Relaxed structures from a DFT study of these cases:
- pseudomorphic Cu on bare TiN(111), ending in Ti
- Cu (Fm-3m)

They can include metastable forms and reference structures, such as a clean host or a free molecule. Learned potentials proposed many of the starting structures, and made any amorphous part.

Whole layers (CuN3OTi4), relaxed in r2SCAN+rVV10 with the first 4 atoms held:
9
Lattice="2.5869 -1.4935 0 0 2.9871 0 0 0 30.2" pbc="T T F"
O 0 0 2
Ti 1.725 0 2.95
N 0.862 1.494 4.169
Ti 0 0 5.389
N 1.725 0 6.623
Ti 0.862 1.494 7.867
N 0 0 9.065
Ti 1.725 0 10.227
Cu 0 0 12.214

Whole layers (CuN3OTi4), relaxed in r2SCAN+rVV10 with the first 4 atoms held:
9
Lattice="2.5869 -1.4935 0 0 2.9871 0 0 0 30.2" pbc="T T F"
O 0 0 2
Ti 1.725 0 2.95
N 0.862 1.494 4.169
Ti 0 0 5.389
N 1.725 0 6.621
Ti 0.862 1.494 7.852
N 0 0 9.086
Ti 1.725 0 10.193
Cu 1.725 0 12.578

Whole layers (CuN3OTi4), relaxed in r2SCAN+rVV10 with the first 4 atoms held:
9
Lattice="2.5869 -1.4935 0 0 2.9871 0 0 0 30.2" pbc="T T F"
O 0 0 2
Ti 1.725 0 2.95
N 0.862 1.494 4.169
Ti 0 0 5.389
N 1.725 0 6.622
Ti 0.862 1.494 7.851
N 0 0 9.072
Ti 1.725 0 10.225
Cu 0.862 1.493 12.184

Whole layers (CuN3OTi4), relaxed in PBEsol with the first 4 atoms held:
9
Lattice="2.5869 -1.4935 0 0 2.9871 0 0 0 30.2" pbc="T T F"
O 0 0 2
Ti 1.725 0 2.95
N 0.862 1.494 4.169
Ti 0 0 5.389
N 1.725 0 6.608
Ti 0.862 1.494 7.827
N 0 0 9.049
Ti 1.725 0 10.168
Cu 0.862 1.493 12.125

Whole layers (CuN3OTi4), relaxed in rev-vdW-DF2 with the first 4 atoms held:
9
Lattice="2.5869 -1.4935 0 0 2.9871 0 0 0 30.2" pbc="T T F"
O 0 0 2
Ti 1.725 0 2.95
N 0.862 1.494 4.169
Ti 0 0 5.389
N 1.725 0 6.625
Ti 0.862 1.494 7.858
N 0 0 9.087
Ti 1.725 0 10.227
Cu 0.862 1.493 12.212

Whole layers (CuN3OTi4), relaxed in RPBE with the first 4 atoms held:
9
Lattice="2.5869 -1.4935 0 0 2.9871 0 0 0 30.2" pbc="T T F"
O 0 0 2
Ti 1.725 0 2.95
N 0.862 1.494 4.169
Ti 0 0 5.389
N 1.725 0 6.656
Ti 0.862 1.494 7.908
N 0 0 9.152
Ti 1.725 0 10.316
Cu 0.862 1.493 12.369

Whole layers (Cu2N3OTi4), relaxed in r2SCAN+rVV10 with the first 4 atoms held:
10
Lattice="2.5869 -1.4935 0 0 2.9871 0 0 0 30.2" pbc="T T F"
O 0 0 2
Ti 1.725 0 2.95
N 0.862 1.494 4.169
Ti 0 0 5.389
N 1.725 0 6.619
Ti 0.862 1.494 7.852
N 0 0 9.077
Ti 1.725 0 10.212
Cu 0.862 1.493 12.23
Cu 1.725 0 13.946

Whole layers (Cu2N3OTi4), relaxed in r2SCAN+rVV10 with the first 4 atoms held:
10
Lattice="2.5869 -1.4935 0 0 2.9871 0 0 0 30.2" pbc="T T F"
O 0 0 2
Ti 1.725 0 2.95
N 0.862 1.494 4.169
Ti 0 0 5.389
N 1.725 0 6.627
Ti 0.862 1.494 7.872
N 0 0 9.066
Ti 1.724 0 10.224
Cu 2.586 -1.493 12.28
Cu 1.724 0 14.006

Whole layers (Cu2N3OTi4), relaxed in r2SCAN+rVV10 with the first 4 atoms held:
10
Lattice="2.5869 -1.4935 0 0 2.9871 0 0 0 30.2" pbc="T T F"
O 0 0 2
Ti 1.725 0 2.95
N 0.862 1.494 4.169
Ti 0 0 5.389
N 1.725 0 6.626
Ti 0.862 1.494 7.872
N 0 0 9.067
Ti 1.725 0 10.223
Cu 2.586 1.491 12.277
Cu 0.861 1.492 13.995

Whole layers (Cu2N3OTi4), relaxed in r2SCAN+rVV10 with the first 4 atoms held:
10
Lattice="2.5869 -1.4935 0 0 2.9871 0 0 0 30.2" pbc="T T F"
O 0 0 2
Ti 1.725 0 2.95
N 0.862 1.494 4.169
Ti 0 0 5.389
N 1.725 0 6.619
Ti 0.862 1.493 7.854
N 0 0 9.077
Ti 1.725 0 10.212
Cu 0.862 1.494 12.227
Cu 0 0 13.937

Whole layers (Cu2N3OTi4), relaxed in PBEsol with the first 4 atoms held:
10
Lattice="2.5869 -1.4935 0 0 2.9871 0 0 0 30.2" pbc="T T F"
O 0 0 2
Ti 1.725 0 2.95
N 0.862 1.494 4.169
Ti 0 0 5.389
N 1.725 0 6.606
Ti 0.862 1.493 7.829
N 0 0 9.05
Ti 1.724 0 10.158
Cu 0.862 1.493 12.173
Cu 0 2.987 13.883

Whole layers (Cu2N3OTi4), relaxed in rev-vdW-DF2 with the first 4 atoms held:
10
Lattice="2.5869 -1.4935 0 0 2.9871 0 0 0 30.2" pbc="T T F"
O 0 0 2
Ti 1.725 0 2.95
N 0.862 1.494 4.169
Ti 0 0 5.389
N 1.725 0 6.625
Ti 0.862 1.494 7.861
N 0 0 9.091
Ti 1.725 0 10.218
Cu 0.862 1.493 12.254
Cu 0 0 14.024

Whole layers (Cu2N3OTi4), relaxed in RPBE with the first 4 atoms held:
10
Lattice="2.5869 -1.4935 0 0 2.9871 0 0 0 30.2" pbc="T T F"
O 0 0 2
Ti 1.725 0 2.95
N 0.862 1.494 4.169
Ti 0 0 5.389
N 1.725 0 6.656
Ti 0.862 1.494 7.912
N 0 0 9.159
Ti 1.725 0 10.307
Cu 0.862 1.494 12.418
Cu 0 0 14.27

Whole layers (Cu3N3OTi4), relaxed in r2SCAN+rVV10 with the first 4 atoms held:
11
Lattice="2.5869 -1.4935 0 0 2.9871 0 0 0 30.2" pbc="T T F"
O 0 0 2
Ti 1.725 0 2.95
N 0.862 1.494 4.169
Ti 0 0 5.389
N 1.725 0 6.621
Ti 0.862 1.494 7.853
N 0 0 9.074
Ti 1.725 0 10.215
Cu 0.863 1.494 12.233
Cu 0.001 0 14
Cu 0.863 1.494 15.693

Whole layers (Cu3N3OTi4), relaxed in r2SCAN+rVV10 with the first 4 atoms held:
11
Lattice="2.5869 -1.4935 0 0 2.9871 0 0 0 30.2" pbc="T T F"
O 0 0 2
Ti 1.725 0 2.95
N 0.862 1.494 4.169
Ti 0 0 5.389
N 1.725 0 6.621
Ti 0.862 1.494 7.852
N 0 0 9.073
Ti 1.725 0 10.215
Cu 0.862 1.493 12.235
Cu 0 2.987 14.01
Cu 1.725 -0.001 15.706

Whole layers (Cu3N3OTi4), relaxed in r2SCAN+rVV10 with the first 4 atoms held:
11
Lattice="2.5869 -1.4935 0 0 2.9871 0 0 0 30.2" pbc="T T F"
O 0 0 2
Ti 1.725 0 2.95
N 0.862 1.494 4.169
Ti 0 0 5.389
N 1.725 0 6.619
Ti 0.862 1.494 7.85
N 0 0 9.074
Ti 1.725 0 10.212
Cu 0.862 1.493 12.245
Cu 1.725 0 14.032
Cu 0.862 1.494 15.732

Whole layers (Cu3N3OTi4), relaxed in r2SCAN+rVV10 with the first 4 atoms held:
11
Lattice="2.5869 -1.4935 0 0 2.9871 0 0 0 30.2" pbc="T T F"
O 0 0 2
Ti 1.725 0 2.95
N 0.862 1.494 4.169
Ti 0 0 5.389
N 1.725 -0.001 6.619
Ti 0.863 1.492 7.85
N 0.001 2.986 9.074
Ti 1.725 -0.001 10.213
Cu 0.864 1.49 12.243
Cu 1.727 -0.004 14.027
Cu 0.003 2.982 15.72

Whole layers (Cu3N3OTi4), relaxed in r2SCAN+rVV10 with the first 4 atoms held:
11
Lattice="2.5869 -1.4935 0 0 2.9871 0 0 0 30.2" pbc="T T F"
O 0 0 2
Ti 1.725 0 2.95
N 0.862 1.494 4.169
Ti 0 0 5.389
N 1.725 0 6.625
Ti 0.862 1.494 7.874
N 0 0 9.067
Ti 1.725 0 10.222
Cu 0 0 12.271
Cu 0.863 1.494 14.04
Cu 0 0 15.73

Whole layers (Cu3N3OTi4), relaxed in r2SCAN+rVV10 with the first 4 atoms held:
11
Lattice="2.5869 -1.4935 0 0 2.9871 0 0 0 30.2" pbc="T T F"
O 0 0 2
Ti 1.725 0 2.95
N 0.862 1.494 4.169
Ti 0 0 5.389
N 1.725 0 6.625
Ti 0.862 1.493 7.874
N 0 0 9.066
Ti 1.725 0 10.222
Cu 0.001 2.985 12.273
Cu 0.863 1.492 14.049
Cu 1.725 -0.001 15.742

Whole layers (Cu3N3OTi4), relaxed in r2SCAN+rVV10 with the first 4 atoms held:
11
Lattice="2.5869 -1.4935 0 0 2.9871 0 0 0 30.2" pbc="T T F"
O 0 0 2
Ti 1.725 0 2.95
N 0.862 1.494 4.169
Ti 0 0 5.389
N 1.725 0 6.625
Ti 0.862 1.494 7.872
N 0 0 9.066
Ti 1.725 0 10.221
Cu 0 0 12.289
Cu 1.725 0 14.085
Cu 0.001 0 15.786

Whole layers (Cu3N3OTi4), relaxed in r2SCAN+rVV10 with the first 4 atoms held:
11
Lattice="2.5869 -1.4935 0 0 2.9871 0 0 0 30.2" pbc="T T F"
O 0 0 2
Ti 1.725 0 2.95
N 0.862 1.494 4.169
Ti 0 0 5.389
N 1.725 0 6.625
Ti 0.862 1.494 7.872
N 0 0 9.066
Ti 1.724 0 10.222
Cu 2.586 -1.492 12.288
Cu 1.723 0.002 14.081
Cu 0.861 1.495 15.774

Whole layers (Cu3N3OTi4), relaxed in PBEsol with the first 4 atoms held:
11
Lattice="2.5869 -1.4935 0 0 2.9871 0 0 0 30.2" pbc="T T F"
O 0 0 2
Ti 1.725 0 2.95
N 0.862 1.494 4.169
Ti 0 0 5.389
N 1.725 0 6.606
Ti 0.862 1.494 7.829
N 0 0 9.048
Ti 1.725 0 10.161
Cu 0.862 1.494 12.181
Cu 0 0 13.954
Cu 1.725 0 15.651

Whole layers (Cu3N3OTi4), relaxed in rev-vdW-DF2 with the first 4 atoms held:
11
Lattice="2.5869 -1.4935 0 0 2.9871 0 0 0 30.2" pbc="T T F"
O 0 0 2
Ti 1.725 0 2.95
N 0.862 1.494 4.169
Ti 0 0 5.389
N 1.725 0 6.625
Ti 0.862 1.494 7.861
N 0 0 9.089
Ti 1.725 0 10.222
Cu 0.862 1.493 12.262
Cu 0 0 14.085
Cu 1.725 0 15.834

Whole layers (Cu3N3OTi4), relaxed in RPBE with the first 4 atoms held:
11
Lattice="2.5869 -1.4935 0 0 2.9871 0 0 0 30.2" pbc="T T F"
O 0 0 2
Ti 1.725 0 2.95
N 0.862 1.494 4.169
Ti 0 0 5.389
N 1.725 0 6.656
Ti 0.862 1.494 7.911
N 0 0 9.156
Ti 1.725 0 10.309
Cu 0.862 1.494 12.424
Cu 0 0 14.339
Cu 1.725 0 16.167
